Relaxed structures from a DFT study of CH3CH2CH adsorbed on Mo(321)

They can include metastable forms and reference structures, such as a clean host or a free molecule. Learned potentials proposed many of the starting structures, and made any amorphous part.

A slab (C3H6Mo66), relaxed in rev-vdW-DF2 with the first 30 atoms held:
75
Lattice="9.9571 0 0 -1.9914 11.1768 0 0 0 25" pbc="T T F"
Mo 0 0 6
Mo 7.966 1.863 6
Mo 5.974 3.726 6
Mo 3.983 5.588 6
Mo 1.991 7.451 6
Mo 0 9.314 6
Mo 2.987 0.532 6.841
Mo 0.996 2.395 6.841
Mo 8.961 4.258 6.841
Mo 6.97 6.121 6.841
Mo 4.978 7.983 6.841
Mo 2.987 9.846 6.841
Mo 5.974 1.065 7.683
Mo 3.983 2.927 7.683
Mo 1.991 4.79 7.683
Mo 0 6.653 7.683
Mo 7.966 8.516 7.683
Mo 5.974 10.379 7.683
Mo 8.961 1.597 8.525
Mo 6.97 3.46 8.525
Mo 4.978 5.322 8.525
Mo 2.987 7.185 8.525
Mo 0.996 9.048 8.525
Mo -0.996 10.911 8.525
Mo 3.983 0.266 9.366
Mo 1.991 2.129 9.366
Mo 0 3.992 9.366
Mo 7.966 5.854 9.366
Mo 5.974 7.717 9.366
Mo 3.983 9.58 9.366
Mo 6.986 0.789 10.22
Mo 5.001 2.65 10.223
Mo 3.009 4.508 10.219
Mo 1.015 6.376 10.212
Mo -0.975 8.244 10.215
Mo 6.991 10.107 10.216
Mo 0.032 1.298 11.044
Mo 8.012 3.164 11.077
Mo 6.016 5.028 11.071
Mo 4.019 6.89 11.069
Mo 2.032 8.761 11.064
Mo 0.033 10.628 11.078
Mo 3.01 1.845 11.921
Mo 1.016 3.69 11.907
Mo -0.963 5.576 11.898
Mo 7.004 7.427 11.901
Mo 5.02 9.291 11.906
Mo 3.04 11.154 11.902
Mo 8.012 0.519 12.771
Mo 6.012 2.371 12.785
Mo 4.006 4.23 12.777
Mo 2.019 6.105 12.758
Mo 0.023 7.965 12.768
Mo 7.999 9.837 12.773
Mo 8.957 2.949 13.468
Mo 6.934 4.825 13.485
Mo 4.941 6.661 13.482
Mo 2.963 8.526 13.486
Mo 0.992 10.338 13.472
Mo 0.958 1.064 13.562
Mo 3.959 1.518 14.234
Mo -0.027 5.36 14.21
Mo 7.929 7.162 14.225
Mo 5.959 9.021 14.215
Mo 3.96 10.893 14.232
Mo 1.985 3.497 14.282
C 2.034 1.69 15.448
H 2.737 0.915 15.892
H 1.165 3.587 16.202
H 9.3 1.863 16.308
C 1.408 2.506 16.564
C 0.08 1.986 17.119
H 2.136 2.67 17.377
H 0.23 1 17.583
H -0.335 2.673 17.872

A slab (C3H6Mo66), relaxed in rev-vdW-DF2 with the first 30 atoms held:
75
Lattice="9.9571 0 0 -1.9914 11.1768 0 0 0 25" pbc="T T F"
Mo 0 0 6
Mo 7.966 1.863 6
Mo 5.974 3.726 6
Mo 3.983 5.588 6
Mo 1.991 7.451 6
Mo 0 9.314 6
Mo 2.987 0.532 6.841
Mo 0.996 2.395 6.841
Mo 8.961 4.258 6.841
Mo 6.97 6.121 6.841
Mo 4.978 7.983 6.841
Mo 2.987 9.846 6.841
Mo 5.974 1.065 7.683
Mo 3.983 2.927 7.683
Mo 1.991 4.79 7.683
Mo 0 6.653 7.683
Mo 7.966 8.516 7.683
Mo 5.974 10.379 7.683
Mo 8.961 1.597 8.525
Mo 6.97 3.46 8.525
Mo 4.978 5.322 8.525
Mo 2.987 7.185 8.525
Mo 0.996 9.048 8.525
Mo -0.996 10.911 8.525
Mo 3.983 0.266 9.366
Mo 1.991 2.129 9.366
Mo 0 3.992 9.366
Mo 7.966 5.854 9.366
Mo 5.974 7.717 9.366
Mo 3.983 9.58 9.366
Mo 6.993 0.793 10.218
Mo 5.003 2.654 10.221
Mo 3.007 4.513 10.214
Mo 1.017 6.374 10.22
Mo -0.972 8.24 10.208
Mo 6.992 10.109 10.215
Mo 0.032 1.312 11.08
Mo 8.002 3.163 11.061
Mo 6.011 5.031 11.074
Mo 4.022 6.893 11.07
Mo 2.03 8.753 11.068
Mo 0.043 10.623 11.063
Mo 3.029 1.844 11.91
Mo 1.024 3.713 11.912
Mo -0.975 5.562 11.9
Mo 7.014 7.439 11.902
Mo 5.014 9.287 11.898
Mo 3.028 11.152 11.904
Mo 7.997 0.52 12.773
Mo 6.007 2.381 12.763
Mo 4.035 4.242 12.772
Mo 2.022 6.083 12.786
Mo 0.031 7.975 12.764
Mo 7.99 9.828 12.768
Mo 0.999 1.02 13.47
Mo 6.959 4.84 13.459
Mo 4.945 6.691 13.489
Mo 2.948 8.524 13.484
Mo 0.975 10.386 13.484
Mo 8.94 2.918 13.565
Mo 3.953 1.584 14.232
Mo 1.971 3.368 14.236
Mo 7.965 7.19 14.235
Mo 5.942 9.02 14.213
Mo 3.963 10.878 14.213
Mo -0.051 5.4 14.272
H 8.063 2.59 15.392
C 0.102 3.569 15.425
H 1.042 3.239 16.013
C 8.895 2.912 16.14
H 9.778 0.937 16.357
H 8.328 3.652 16.732
C 9.237 1.678 16.969
H 8.328 1.195 17.358
H -0.082 1.955 17.823

A slab (C3H6Mo66), relaxed in rev-vdW-DF2 with the first 30 atoms held:
75
Lattice="9.9571 0 0 -1.9914 11.1768 0 0 0 25" pbc="T T F"
Mo 0 0 6
Mo 7.966 1.863 6
Mo 5.974 3.726 6
Mo 3.983 5.588 6
Mo 1.991 7.451 6
Mo 0 9.314 6
Mo 2.987 0.532 6.841
Mo 0.996 2.395 6.841
Mo 8.961 4.258 6.841
Mo 6.97 6.121 6.841
Mo 4.978 7.983 6.841
Mo 2.987 9.846 6.841
Mo 5.974 1.065 7.683
Mo 3.983 2.927 7.683
Mo 1.991 4.79 7.683
Mo 0 6.653 7.683
Mo 7.966 8.516 7.683
Mo 5.974 10.379 7.683
Mo 8.961 1.597 8.525
Mo 6.97 3.46 8.525
Mo 4.978 5.322 8.525
Mo 2.987 7.185 8.525
Mo 0.996 9.048 8.525
Mo -0.996 10.911 8.525
Mo 3.983 0.266 9.366
Mo 1.991 2.129 9.366
Mo 0 3.992 9.366
Mo 7.966 5.854 9.366
Mo 5.974 7.717 9.366
Mo 3.983 9.58 9.366
Mo 6.992 0.793 10.218
Mo 5.003 2.654 10.222
Mo 3.007 4.513 10.215
Mo 1.017 6.374 10.22
Mo -0.972 8.24 10.207
Mo 6.992 10.109 10.215
Mo 0.032 1.313 11.079
Mo 8.002 3.163 11.062
Mo 6.012 5.031 11.075
Mo 4.022 6.893 11.071
Mo 2.03 8.753 11.068
Mo 0.044 10.623 11.062
Mo 3.029 1.845 11.91
Mo 1.023 3.713 11.913
Mo -0.976 5.561 11.899
Mo 7.013 7.439 11.901
Mo 5.014 9.287 11.898
Mo 3.028 11.153 11.905
Mo 7.996 0.519 12.773
Mo 6.006 2.381 12.763
Mo 4.034 4.24 12.773
Mo 2.022 6.083 12.786
Mo 0.032 7.976 12.762
Mo 7.99 9.828 12.767
Mo 1.001 1.018 13.466
Mo 6.96 4.836 13.46
Mo 4.944 6.691 13.489
Mo 2.948 8.524 13.484
Mo 0.975 10.386 13.484
Mo 8.94 2.919 13.568
Mo 3.95 1.584 14.232
Mo 1.963 3.367 14.238
Mo 7.969 7.192 14.234
Mo 5.942 9.02 14.212
Mo 3.964 10.878 14.214
Mo -0.051 5.409 14.273
H 8.1 2.503 15.389
C 0.092 3.583 15.431
H 1.035 3.244 16.009
C 8.886 2.915 16.14
H 7.691 4.691 16.537
H 9.212 1.995 16.655
C 8.07 3.808 17.078
H 7.21 3.261 17.492
H 8.699 4.16 17.91

A slab (C3H6Mo66), relaxed in rev-vdW-DF2 with the first 30 atoms held:
75
Lattice="9.9571 0 0 -1.9914 11.1768 0 0 0 25" pbc="T T F"
Mo 0 0 6
Mo 7.966 1.863 6
Mo 5.974 3.726 6
Mo 3.983 5.588 6
Mo 1.991 7.451 6
Mo 0 9.314 6
Mo 2.987 0.532 6.841
Mo 0.996 2.395 6.841
Mo 8.961 4.258 6.841
Mo 6.97 6.121 6.841
Mo 4.978 7.983 6.841
Mo 2.987 9.846 6.841
Mo 5.974 1.065 7.683
Mo 3.983 2.927 7.683
Mo 1.991 4.79 7.683
Mo 0 6.653 7.683
Mo 7.966 8.516 7.683
Mo 5.974 10.379 7.683
Mo 8.961 1.597 8.525
Mo 6.97 3.46 8.525
Mo 4.978 5.322 8.525
Mo 2.987 7.185 8.525
Mo 0.996 9.048 8.525
Mo -0.996 10.911 8.525
Mo 3.983 0.266 9.366
Mo 1.991 2.129 9.366
Mo 0 3.992 9.366
Mo 7.966 5.854 9.366
Mo 5.974 7.717 9.366
Mo 3.983 9.58 9.366
Mo 6.992 0.793 10.218
Mo 5.003 2.654 10.221
Mo 3.007 4.513 10.215
Mo 1.017 6.374 10.22
Mo -0.972 8.24 10.208
Mo 6.992 10.109 10.215
Mo 0.032 1.313 11.079
Mo 8.002 3.163 11.062
Mo 6.012 5.03 11.075
Mo 4.022 6.893 11.071
Mo 2.03 8.753 11.068
Mo 0.044 10.623 11.062
Mo 3.029 1.845 11.91
Mo 1.023 3.713 11.913
Mo -0.976 5.561 11.899
Mo 7.013 7.439 11.901
Mo 5.014 9.287 11.898
Mo 3.028 11.153 11.905
Mo 7.996 0.519 12.773
Mo 6.006 2.381 12.763
Mo 4.034 4.24 12.773
Mo 2.022 6.083 12.786
Mo 0.032 7.976 12.762
Mo 7.99 9.828 12.767
Mo 1.001 1.018 13.466
Mo 6.96 4.836 13.46
Mo 4.944 6.691 13.489
Mo 2.949 8.523 13.484
Mo 0.975 10.386 13.484
Mo 8.94 2.919 13.568
Mo 3.951 1.584 14.232
Mo 1.962 3.367 14.238
Mo 7.969 7.192 14.234
Mo 5.942 9.02 14.212
Mo 3.964 10.878 14.214
Mo -0.051 5.41 14.273
H 8.095 2.511 15.39
C 0.091 3.583 15.43
H 1.034 3.245 16.009
C 8.883 2.921 16.141
H 7.691 4.699 16.534
H 9.206 2.001 16.656
C 8.072 3.818 17.079
H 7.213 3.273 17.499
H 8.704 4.174 17.905

A slab (C3H6Mo66), relaxed in rev-vdW-DF2 with the first 30 atoms held:
75
Lattice="9.9571 0 0 -1.9914 11.1768 0 0 0 25" pbc="T T F"
Mo 0 0 6
Mo 7.966 1.863 6
Mo 5.974 3.726 6
Mo 3.983 5.588 6
Mo 1.991 7.451 6
Mo 0 9.314 6
Mo 2.987 0.532 6.841
Mo 0.996 2.395 6.841
Mo 8.961 4.258 6.841
Mo 6.97 6.121 6.841
Mo 4.978 7.983 6.841
Mo 2.987 9.846 6.841
Mo 5.974 1.065 7.683
Mo 3.983 2.927 7.683
Mo 1.991 4.79 7.683
Mo 0 6.653 7.683
Mo 7.966 8.516 7.683
Mo 5.974 10.379 7.683
Mo 8.961 1.597 8.525
Mo 6.97 3.46 8.525
Mo 4.978 5.322 8.525
Mo 2.987 7.185 8.525
Mo 0.996 9.048 8.525
Mo -0.996 10.911 8.525
Mo 3.983 0.266 9.366
Mo 1.991 2.129 9.366
Mo 0 3.992 9.366
Mo 7.966 5.854 9.366
Mo 5.974 7.717 9.366
Mo 3.983 9.58 9.366
Mo 6.993 0.784 10.219
Mo 4.999 2.656 10.214
Mo 3.009 4.513 10.215
Mo 1.018 6.376 10.209
Mo -0.979 8.248 10.229
Mo 6.988 10.104 10.198
Mo 0.036 1.301 11.073
Mo 7.999 3.166 11.064
Mo 6.014 5.03 11.072
Mo 4.02 6.89 11.065
Mo 2.039 8.77 11.069
Mo 0.036 10.615 11.077
Mo 5.032 0.002 11.893
Mo 3.02 1.832 11.909
Mo 1.031 3.706 11.904
Mo -0.969 5.555 11.913
Mo 7.006 7.437 11.908
Mo 5.016 9.303 11.905
Mo 0.075 7.896 12.733
Mo 8.006 0.511 12.777
Mo 6.003 2.398 12.773
Mo 4.007 4.238 12.77
Mo 2.03 6.099 12.783
Mo 7.999 9.835 12.808
Mo 0.953 1.161 13.51
Mo 8.92 2.939 13.487
Mo 6.93 4.8 13.497
Mo 4.977 6.649 13.485
Mo 2.987 8.545 13.466
Mo 0.929 10.412 13.556
Mo 3.948 1.558 14.224
Mo 1.964 3.45 14.234
Mo -0.046 5.274 14.235
Mo 5.837 9.045 14.226
Mo 3.938 10.897 14.228
Mo 8.048 7.226 14.265
C -0.695 9.132 14.519
H 0.524 8.809 14.563
C -1.104 8.962 15.974
H 7.371 10.566 16.039
H 8.024 8.152 16.107
H -0.265 8.583 16.582
C -1.716 10.206 16.619
H -0.973 11.02 16.627
H 7.92 10.001 17.651
